Relaxed structures: Pmc21 ScAlN2(110) [wurtzite (10-10)] on Pnma Ca3SiO(100)

2 cells of ScAlN2(110) on 1 of Ca3SiO(100), with [1-10] along [001]; the film is strained by −1.9% and −5.0% in the plane and +3.9% along its normal. The learned potential PET-MAD placed the film on the substrate, for up to three pairs of terminations. DFT then relaxed up to 6 Å on each side of the interface, with the rest of the substrate held and the rest of the film rigid, and the same atoms of each slab alone.

The interface (28 Al, 42 Ca, 56 N, 14 O, 28 Sc and 14 Si atoms), relaxed in r2SCAN+rVV10:
182
Lattice="6.652 0 0 0 9.3745 0 0 0 57.6" pbc="T T F"
Ca 5.477 0.033 7.082
Ca 5.481 4.658 7.083
Ca 3.089 2.345 8.21
O 3.501 0.025 8.289
O 3.502 4.664 8.288
Ca 3.345 7.03 8.324
Si 6.562 2.344 8.524
Si 6.503 7.036 8.469
Ca 1.514 4.781 9.738
Ca 1.516 9.281 9.737
Ca 4.82 0.141 10.167
Ca 4.82 4.543 10.167
O 6.646 0.004 11.643
Ca 0.231 2.344 11.645
O 6.646 4.683 11.643
Si 3.283 7.032 11.608
Ca 6.483 7.031 11.617
Si 3.294 2.345 11.682
Ca 1.707 4.842 13.223
Ca 1.707 9.219 13.223
Ca 5.033 0.155 13.312
Ca 5.033 4.532 13.312
O 3.326 0 14.926
Ca 3.108 2.344 14.923
Si 6.649 2.344 14.942
O 3.326 4.687 14.926
Si 0.003 7.031 14.909
Ca 3.544 7.031 14.929
Ca 1.619 4.842 16.539
Ca 1.619 9.219 16.539
Ca 4.945 0.155 16.628
Ca 4.945 4.532 16.628
O 0 0 18.242
Ca 0.218 2.344 18.239
O 0 4.687 18.242
Si 3.323 7.031 18.225
Ca 6.434 7.031 18.245
Si 3.329 2.344 18.258
Ca 5.033 0.155 19.944
Ca 5.033 4.532 19.944
Ca 1.707 4.842 19.855
Ca 1.707 9.219 19.855
Si 0.003 7.031 21.541
O 3.326 0 21.558
Ca 3.108 2.344 21.555
Si 6.649 2.344 21.574
O 3.326 4.687 21.558
Ca 3.544 7.031 21.561
Ca 1.619 4.842 23.171
Ca 1.619 9.219 23.171
Ca 4.945 0.155 23.26
Ca 4.945 4.532 23.26
Si 3.37 7.032 24.802
Ca 0.138 2.341 24.88
Si 3.364 2.343 24.859
O 0.011 4.687 24.859
Ca 6.458 7.027 24.861
O 0.01 9.367 24.858
Ca 1.872 4.784 26.303
Ca 1.87 9.283 26.304
Ca 5.205 0.052 26.803
Ca 5.208 4.621 26.807
O 3.262 4.7 28.021
O 3.261 9.361 28.02
Si 0.14 2.316 28.143
Ca 3.369 2.342 28.072
Si 0.105 7.003 28.12
Ca 3.525 7.032 28.139
Ca 1.386 4.675 29.475
Ca 1.381 9.328 29.474
Sc 6.231 2.372 31.089
Sc 6.226 7.053 31.103
N 2.727 4.322 31.413
N 6.331 4.441 31.352
N 2.728 9 31.413
N 6.331 9.122 31.353
Al 2.844 2.538 31.738
Al 2.847 7.221 31.758
Sc 4.54 0.003 32.343
N 1.233 1.966 32.286
Sc 4.539 4.683 32.346
N 1.232 6.651 32.29
Al 1.18 0.08 32.407
Al 1.179 4.765 32.41
N 4.51 2.172 32.455
N 4.513 6.854 32.464
Sc 1.07 2.325 34.307
N 1.152 4.493 34.306
Sc 1.068 7.013 34.31
N 1.153 9.181 34.305
Al 4.412 2.461 34.398
N 4.311 4.35 34.409
Al 4.414 7.15 34.402
N 4.312 9.039 34.408
Al 2.756 0.106 35.321
N 2.832 2.004 35.256
Al 2.756 4.793 35.321
N 2.832 6.692 35.256
Sc 6.014 4.673 35.446
Sc 6.015 9.364 35.446
N 5.979 2.166 35.496
N 5.979 6.853 35.498
Sc 2.622 2.328 37.284
N 2.666 4.506 37.251
Sc 2.622 7.015 37.284
N 2.666 9.193 37.251
Al 5.911 2.455 37.403
Al 5.911 7.143 37.403
N 5.827 4.351 37.457
N 5.827 9.039 37.457
Al 4.261 0.106 38.333
N 4.348 1.992 38.278
Al 4.261 4.793 38.333
N 4.348 6.68 38.278
N 0.863 2.179 38.484
Sc 0.904 4.673 38.45
N 0.863 6.866 38.484
Sc 0.904 9.36 38.45
Sc 4.216 2.328 40.294
N 4.261 4.506 40.261
Sc 4.216 7.015 40.294
N 4.261 9.193 40.261
Al 0.853 2.455 40.413
Al 0.853 7.143 40.413
N 0.77 4.351 40.467
N 0.77 9.039 40.467
Al 5.856 0.106 41.343
N 5.943 1.992 41.288
Al 5.856 4.793 41.343
N 5.943 6.68 41.288
N 2.458 2.179 41.494
Sc 2.499 4.673 41.46
N 2.458 6.866 41.494
Sc 2.499 9.36 41.46
Sc 5.811 2.328 43.304
N 5.855 4.506 43.271
Sc 5.811 7.015 43.304
N 5.855 9.193 43.271
Al 2.448 2.455 43.423
Al 2.448 7.143 43.423
N 2.365 4.351 43.477
N 2.365 9.039 43.477
N 0.885 1.992 44.298
N 0.885 6.68 44.298
Al 0.798 0.106 44.353
Al 0.798 4.793 44.353
N 4.052 2.179 44.504
Sc 4.093 4.673 44.47
N 4.052 6.866 44.504
Sc 4.093 9.36 44.47
Sc 0.658 2.318 46.304
N 0.704 4.511 46.253
Sc 0.658 7.005 46.304
N 0.704 9.198 46.253
Al 3.965 2.443 46.443
Al 3.965 7.13 46.443
N 3.882 4.35 46.501
N 3.882 9.037 46.501
Al 2.279 0.121 47.306
N 2.383 2.007 47.303
Al 2.279 4.808 47.306
N 2.383 6.694 47.303
N 5.551 2.157 47.514
Sc 5.629 4.656 47.461
N 5.551 6.844 47.514
Sc 5.629 9.343 47.461
N 2.148 4.523 49.242
N 2.148 9.21 49.242
Sc 2.16 2.339 49.36
Sc 2.16 7.026 49.36
Al 5.494 2.414 49.5
N 5.444 4.319 49.508
Al 5.494 7.101 49.5
N 5.444 9.006 49.508
Al 3.812 0.221 49.97
Al 3.812 4.909 49.97
N 3.896 1.973 50.327
N 3.896 6.66 50.327
N 0.424 2.09 50.447
N 0.424 6.777 50.447
Sc 0.477 0.026 50.536
Sc 0.477 4.713 50.536

The strained slab of Pmc21 ScAlN2(110) [wurtzite (10-10)] alone (28 Al, 56 N and 28 Sc atoms), relaxed in r2SCAN+rVV10:
112
Lattice="6.652 0 0 0 9.3745 0 0 0 33.6" pbc="T T F"
Sc 6.263 2.376 7.144
Sc 6.264 7.062 7.144
N 6.32 4.4 7.251
N 6.321 9.086 7.251
N 2.847 4.301 7.353
N 2.847 8.993 7.354
Al 2.93 2.546 7.692
Al 2.93 7.236 7.693
Al 1.251 0.063 8.182
N 1.296 1.958 8.161
Al 1.252 4.75 8.181
N 1.298 6.644 8.16
Sc 4.58 4.679 8.321
Sc 4.582 9.366 8.321
N 4.59 2.161 8.437
N 4.59 6.848 8.436
Sc 1.109 2.312 10.202
N 1.186 4.486 10.162
Sc 1.109 6.999 10.202
N 1.186 9.173 10.162
Al 4.457 2.456 10.37
N 4.354 4.337 10.379
Al 4.457 7.143 10.37
N 4.354 9.024 10.38
Al 2.772 0.091 11.232
N 2.855 1.992 11.174
Al 2.772 4.778 11.232
N 2.855 6.68 11.175
N 6.037 2.154 11.425
Sc 6.077 4.663 11.368
N 6.038 6.841 11.425
Sc 6.077 9.35 11.368
Sc 2.647 2.318 13.206
N 2.691 4.496 13.173
Sc 2.647 7.005 13.206
N 2.691 9.183 13.173
Al 5.936 2.445 13.326
Al 5.936 7.132 13.326
N 5.853 4.341 13.379
N 5.853 9.028 13.379
N 4.373 1.982 14.201
N 4.373 6.669 14.201
Al 4.286 0.096 14.255
Al 4.286 4.783 14.255
N 0.888 2.168 14.406
Sc 0.929 4.663 14.372
N 0.888 6.856 14.406
Sc 0.929 9.35 14.372
Sc 4.242 2.318 16.216
N 4.286 4.496 16.183
Sc 4.242 7.005 16.216
N 4.286 9.183 16.183
Al 0.879 2.445 16.336
Al 0.879 7.132 16.336
N 0.795 4.341 16.389
N 0.795 9.028 16.389
N 5.968 1.982 17.211
N 5.968 6.669 17.211
Al 5.881 0.096 17.265
Al 5.881 4.783 17.265
N 2.483 2.168 17.416
Sc 2.524 4.663 17.382
N 2.483 6.856 17.416
Sc 2.524 9.35 17.382
Sc 5.836 2.318 19.226
N 5.881 4.496 19.193
Sc 5.836 7.005 19.226
N 5.881 9.183 19.193
Al 2.473 2.445 19.346
Al 2.473 7.132 19.346
N 2.39 4.341 19.399
N 2.39 9.028 19.399
N 0.911 1.982 20.221
N 0.911 6.669 20.221
Al 0.824 0.096 20.275
Al 0.824 4.783 20.275
N 4.078 2.168 20.426
Sc 4.119 4.663 20.392
N 4.078 6.856 20.426
Sc 4.119 9.35 20.392
Sc 0.684 2.307 22.226
N 0.729 4.5 22.175
Sc 0.684 6.995 22.226
N 0.729 9.188 22.175
Al 3.99 2.433 22.366
N 3.907 4.34 22.424
Al 3.99 7.12 22.366
N 3.907 9.027 22.424
Al 2.304 0.111 23.228
N 2.408 1.997 23.225
Al 2.304 4.798 23.228
N 2.408 6.684 23.225
N 5.577 2.146 23.436
Sc 5.654 4.645 23.383
N 5.577 6.834 23.436
Sc 5.654 9.332 23.383
N 2.174 4.513 25.164
N 2.174 9.2 25.164
Sc 2.185 2.329 25.282
Sc 2.185 7.016 25.282
Al 5.52 2.404 25.423
N 5.469 4.309 25.43
Al 5.52 7.091 25.423
N 5.469 8.996 25.43
Al 3.837 0.211 25.892
Al 3.837 4.898 25.892
N 3.921 1.963 26.249
N 3.921 6.65 26.249
N 0.449 2.079 26.369
N 0.449 6.767 26.369
Sc 0.502 0.016 26.458
Sc 0.502 4.703 26.458

The interface (28 Al, 42 Ca, 56 N, 14 O, 28 Sc and 14 Si atoms), relaxed in r2SCAN+rVV10:
182
Lattice="6.652 0 0 0 9.3745 0 0 0 57.6" pbc="T T F"
Ca 1.133 4.714 7.07
Ca 1.132 9.354 7.07
Ca 3.561 7.03 8.173
Ca 3.322 2.344 8.283
O 3.124 4.708 8.26
O 3.124 9.35 8.26
Si 0.129 2.345 8.476
Si 0.075 7.033 8.513
Ca 5.101 0.086 9.78
Ca 5.102 4.599 9.78
Ca 1.805 4.823 10.121
Ca 1.804 9.234 10.121
Ca 0.161 2.344 11.61
Si 3.381 2.345 11.617
O 0.014 4.689 11.641
Si 3.365 7.034 11.648
Ca 6.421 7.03 11.645
O 0.014 9.372 11.641
Ca 1.707 4.842 13.221
Ca 1.707 9.219 13.221
Ca 5.033 0.155 13.309
Ca 5.033 4.532 13.309
O 3.326 0 14.923
Ca 3.108 2.344 14.92
Si 6.649 2.344 14.939
O 3.326 4.687 14.923
Si 0.003 7.031 14.907
Ca 3.544 7.031 14.926
Ca 1.619 4.842 16.537
Ca 1.619 9.219 16.537
Ca 4.945 0.155 16.625
Ca 4.945 4.532 16.625
O 0 0 18.239
Ca 0.218 2.344 18.236
O 0 4.687 18.239
Si 3.323 7.031 18.223
Ca 6.434 7.031 18.242
Si 3.329 2.344 18.256
Ca 5.033 0.155 19.942
Ca 5.033 4.532 19.942
Ca 1.707 4.842 19.853
Ca 1.707 9.219 19.853
Si 0.003 7.031 21.539
O 3.326 0 21.555
Ca 3.108 2.344 21.552
Si 6.649 2.344 21.572
O 3.326 4.687 21.555
Ca 3.544 7.031 21.558
Ca 1.619 4.842 23.169
Ca 1.619 9.219 23.169
Ca 4.945 0.155 23.258
Ca 4.945 4.532 23.258
Si 3.266 2.343 24.831
Ca 0.194 2.339 24.852
O 6.627 4.681 24.854
Si 3.269 7.029 24.853
Ca 6.519 7.027 24.885
O 6.626 9.372 24.854
Ca 4.807 0.096 26.349
Ca 4.81 4.593 26.35
Ca 1.481 4.734 26.758
Ca 1.478 9.311 26.763
O 3.393 0.008 28.037
O 3.393 4.673 28.036
Si 6.555 2.312 28.127
Ca 3.265 7.028 28.097
Si 6.523 6.999 28.142
Ca 3.114 2.343 28.167
Ca 5.282 4.638 29.489
Ca 5.28 9.354 29.49
Sc 0.431 2.36 31.116
Sc 0.428 7.05 31.102
N 3.931 4.303 31.425
N 0.328 4.429 31.367
N 3.932 9.003 31.425
N 0.327 9.12 31.365
Al 3.812 2.525 31.769
Al 3.815 7.219 31.75
N 5.427 1.956 32.304
N 5.425 6.644 32.298
Al 5.479 0.07 32.423
Sc 2.12 4.682 32.355
Al 5.477 4.758 32.421
Sc 2.119 9.363 32.358
N 2.145 2.159 32.476
N 2.148 6.851 32.467
Sc 5.588 2.318 34.324
N 5.504 4.486 34.318
Sc 5.587 7.004 34.32
N 5.504 9.172 34.32
Al 2.243 2.455 34.414
N 2.345 4.344 34.42
Al 2.245 7.141 34.411
N 2.346 9.029 34.421
Al 3.901 0.097 35.334
N 3.824 1.996 35.269
Al 3.901 4.785 35.334
N 3.824 6.683 35.269
N 0.678 2.157 35.51
Sc 0.642 4.668 35.459
N 0.678 6.845 35.508
Sc 0.643 9.352 35.459
Sc 4.035 2.319 37.297
N 3.99 4.497 37.263
Sc 4.035 7.007 37.297
N 3.99 9.185 37.263
Al 0.745 2.447 37.416
Al 0.745 7.134 37.416
N 0.829 4.343 37.47
N 0.829 9.03 37.47
Al 2.395 0.098 38.345
N 2.308 1.984 38.291
Al 2.395 4.785 38.345
N 2.308 6.671 38.291
N 5.793 2.17 38.497
Sc 5.752 4.665 38.463
N 5.793 6.857 38.497
Sc 5.752 9.352 38.463
Sc 2.44 2.319 40.307
N 2.396 4.497 40.273
Sc 2.44 7.007 40.307
N 2.396 9.185 40.273
Al 5.803 2.447 40.426
Al 5.803 7.134 40.426
N 5.886 4.343 40.48
N 5.886 9.03 40.48
N 0.713 1.984 41.301
N 0.713 6.671 41.301
Al 0.8 0.098 41.355
Al 0.8 4.785 41.355
N 4.199 2.17 41.507
Sc 4.157 4.665 41.473
N 4.199 6.857 41.507
Sc 4.157 9.352 41.473
Sc 0.845 2.319 43.317
N 0.801 4.497 43.283
Sc 0.845 7.007 43.317
N 0.801 9.185 43.283
Al 4.208 2.447 43.436
Al 4.208 7.134 43.436
N 4.291 4.343 43.49
N 4.291 9.03 43.49
N 5.771 1.984 44.311
N 5.771 6.671 44.311
Al 5.858 0.098 44.365
Al 5.858 4.785 44.365
N 2.604 2.17 44.517
Sc 2.563 4.665 44.483
N 2.604 6.857 44.517
Sc 2.563 9.352 44.483
Sc 5.998 2.309 46.316
N 5.952 4.502 46.266
Sc 5.998 6.997 46.316
N 5.952 9.189 46.266
Al 2.692 2.434 46.456
N 2.774 4.342 46.514
Al 2.692 7.122 46.456
N 2.774 9.029 46.514
Al 4.377 0.112 47.318
N 4.273 1.998 47.316
Al 4.377 4.8 47.318
N 4.273 6.686 47.316
N 1.105 2.148 47.526
Sc 1.027 4.647 47.474
N 1.105 6.835 47.526
Sc 1.027 9.334 47.474
N 4.508 4.515 49.255
N 4.508 9.202 49.255
Sc 4.496 2.33 49.373
Sc 4.496 7.018 49.373
Al 1.162 2.406 49.513
N 1.212 4.31 49.521
Al 1.162 7.093 49.513
N 1.212 8.998 49.521
Al 2.844 0.213 49.983
Al 2.844 4.9 49.983
N 2.76 1.965 50.34
N 2.76 6.652 50.34
Sc 6.179 0.018 50.548
N 6.232 2.081 50.46
Sc 6.179 4.705 50.548
N 6.232 6.769 50.46

The interface (28 Al, 42 Ca, 56 N, 14 O, 28 Sc and 14 Si atoms), relaxed in r2SCAN+rVV10:
182
Lattice="6.652 0 0 0 9.3745 0 0 0 57.6" pbc="T T F"
Ca 5.628 0.009 7.093
Ca 0.983 4.698 7.077
Ca 3.203 2.325 8.246
O 2.995 4.676 8.241
Ca 3.449 6.996 8.25
O 3.622 9.363 8.26
Si 0.02 2.321 8.505
Si 6.605 7.003 8.502
Ca 5.02 4.564 9.822
Ca 1.603 9.251 9.763
Ca 1.727 4.808 10.115
Ca 4.888 0.121 10.153
Ca 0.203 2.337 11.638
Si 3.336 2.372 11.646
Ca 6.446 7.028 11.64
Si 3.318 7.051 11.619
O 6.641 4.684 11.655
O 0.016 9.372 11.652
Ca 1.707 4.842 13.228
Ca 1.707 9.219 13.228
Ca 5.033 0.155 13.317
Ca 5.033 4.532 13.317
O 3.326 0 14.931
Ca 3.108 2.344 14.928
Si 6.649 2.344 14.947
O 3.326 4.687 14.931
Si 0.003 7.031 14.914
Ca 3.544 7.031 14.934
Ca 1.619 4.842 16.545
Ca 1.619 9.219 16.545
Ca 4.945 0.155 16.633
Ca 4.945 4.532 16.633
O 0 0 18.247
Ca 0.218 2.344 18.244
O 0 4.687 18.247
Si 3.323 7.031 18.23
Ca 6.434 7.031 18.25
Si 3.329 2.344 18.263
Ca 5.033 0.155 19.949
Ca 5.033 4.532 19.949
Ca 1.707 4.842 19.86
Ca 1.707 9.219 19.86
Si 0.003 7.031 21.547
O 3.326 0 21.563
Ca 3.108 2.344 21.56
Si 6.649 2.344 21.579
O 3.326 4.687 21.563
Ca 3.544 7.031 21.566
Ca 1.619 4.842 23.177
Ca 1.619 9.219 23.177
Ca 4.945 0.155 23.265
Ca 4.945 4.532 23.265
Si 3.37 7.032 24.807
O 0.011 0.002 24.864
Ca 0.138 2.348 24.885
Si 3.364 2.346 24.864
O 0.01 4.697 24.863
Ca 6.457 7.036 24.865
Ca 1.869 4.783 26.309
Ca 1.872 9.279 26.308
Ca 5.207 0.071 26.812
Ca 5.204 4.64 26.807
O 3.261 4.706 28.025
O 3.262 9.367 28.026
Ca 3.368 2.349 28.076
Si 0.14 2.378 28.147
Ca 3.526 7.034 28.146
Si 0.104 7.066 28.125
Ca 1.385 0.021 29.48
Ca 1.381 4.742 29.479
Sc 6.229 2.328 31.093
Sc 6.225 7.021 31.108
N 6.329 0.259 31.356
N 2.725 0.378 31.418
N 6.329 4.952 31.358
N 2.726 5.076 31.417
Al 2.842 2.161 31.742
Al 2.845 6.854 31.763
N 1.231 2.735 32.29
Sc 4.537 4.697 32.347
N 1.23 7.424 32.295
Sc 4.537 0.017 32.351
Al 1.179 4.621 32.412
Al 1.177 9.31 32.414
N 4.508 2.529 32.459
N 4.512 7.221 32.468
N 1.15 0.208 34.311
Sc 1.068 2.376 34.312
N 1.151 4.894 34.309
Sc 1.066 7.063 34.315
N 4.309 0.352 34.414
Al 4.41 2.24 34.403
N 4.31 5.036 34.412
Al 4.412 6.925 34.407
N 2.83 2.697 35.261
Al 2.754 4.595 35.326
N 2.83 7.384 35.26
Al 2.753 9.283 35.326
Sc 6.012 0.028 35.451
N 5.977 2.535 35.5
Sc 6.013 4.712 35.45
N 5.977 7.223 35.502
N 2.664 0.196 37.255
Sc 2.619 2.374 37.289
N 2.664 4.883 37.255
Sc 2.619 7.061 37.289
Al 5.909 2.246 37.408
Al 5.909 6.934 37.408
N 5.825 0.35 37.462
N 5.825 5.037 37.462
N 4.346 2.709 38.283
Al 4.259 4.596 38.337
N 4.346 7.396 38.283
Al 4.259 9.283 38.337
Sc 0.902 0.029 38.455
N 0.861 2.523 38.488
Sc 0.902 4.716 38.455
N 0.861 7.21 38.488
N 4.258 0.196 40.265
Sc 4.214 2.374 40.299
N 4.258 4.883 40.265
Sc 4.214 7.061 40.299
Al 0.851 2.246 40.418
Al 0.851 6.934 40.418
N 0.768 0.35 40.471
N 0.768 5.037 40.471
N 5.941 2.709 41.293
Al 5.853 4.596 41.347
N 5.941 7.396 41.293
Al 5.853 9.283 41.347
Sc 2.497 0.029 41.465
N 2.455 2.523 41.498
Sc 2.497 4.716 41.465
N 2.455 7.21 41.498
N 5.853 0.196 43.275
Sc 5.809 2.374 43.309
N 5.853 4.883 43.275
Sc 5.809 7.061 43.309
Al 2.446 2.246 43.428
Al 2.446 6.934 43.428
N 2.362 0.35 43.481
N 2.362 5.037 43.481
N 0.883 2.709 44.303
N 0.883 7.396 44.303
Al 0.796 4.596 44.357
Al 0.796 9.283 44.357
Sc 4.091 0.029 44.475
N 4.05 2.523 44.508
Sc 4.091 4.716 44.475
N 4.05 7.21 44.508
N 0.701 0.191 46.258
Sc 0.656 2.384 46.308
N 0.701 4.878 46.258
Sc 0.656 7.071 46.308
Al 3.962 2.259 46.448
Al 3.962 6.946 46.448
N 3.879 0.351 46.506
N 3.879 5.039 46.506
N 2.381 2.695 47.307
Al 2.277 4.581 47.31
N 2.381 7.382 47.307
Al 2.277 9.268 47.31
Sc 5.627 0.046 47.465
N 5.549 2.545 47.518
Sc 5.627 4.733 47.465
N 5.549 7.232 47.518
N 2.146 0.178 49.247
N 2.146 4.866 49.247
Sc 2.158 2.363 49.364
Sc 2.158 7.05 49.364
N 5.442 0.383 49.513
Al 5.492 2.287 49.505
N 5.442 5.07 49.513
Al 5.492 6.974 49.505
Al 3.809 4.48 49.974
Al 3.809 9.167 49.974
N 3.893 2.728 50.332
N 3.893 7.416 50.332
N 0.421 2.612 50.452
Sc 0.474 4.675 50.54
N 0.421 7.299 50.452
Sc 0.474 9.363 50.54
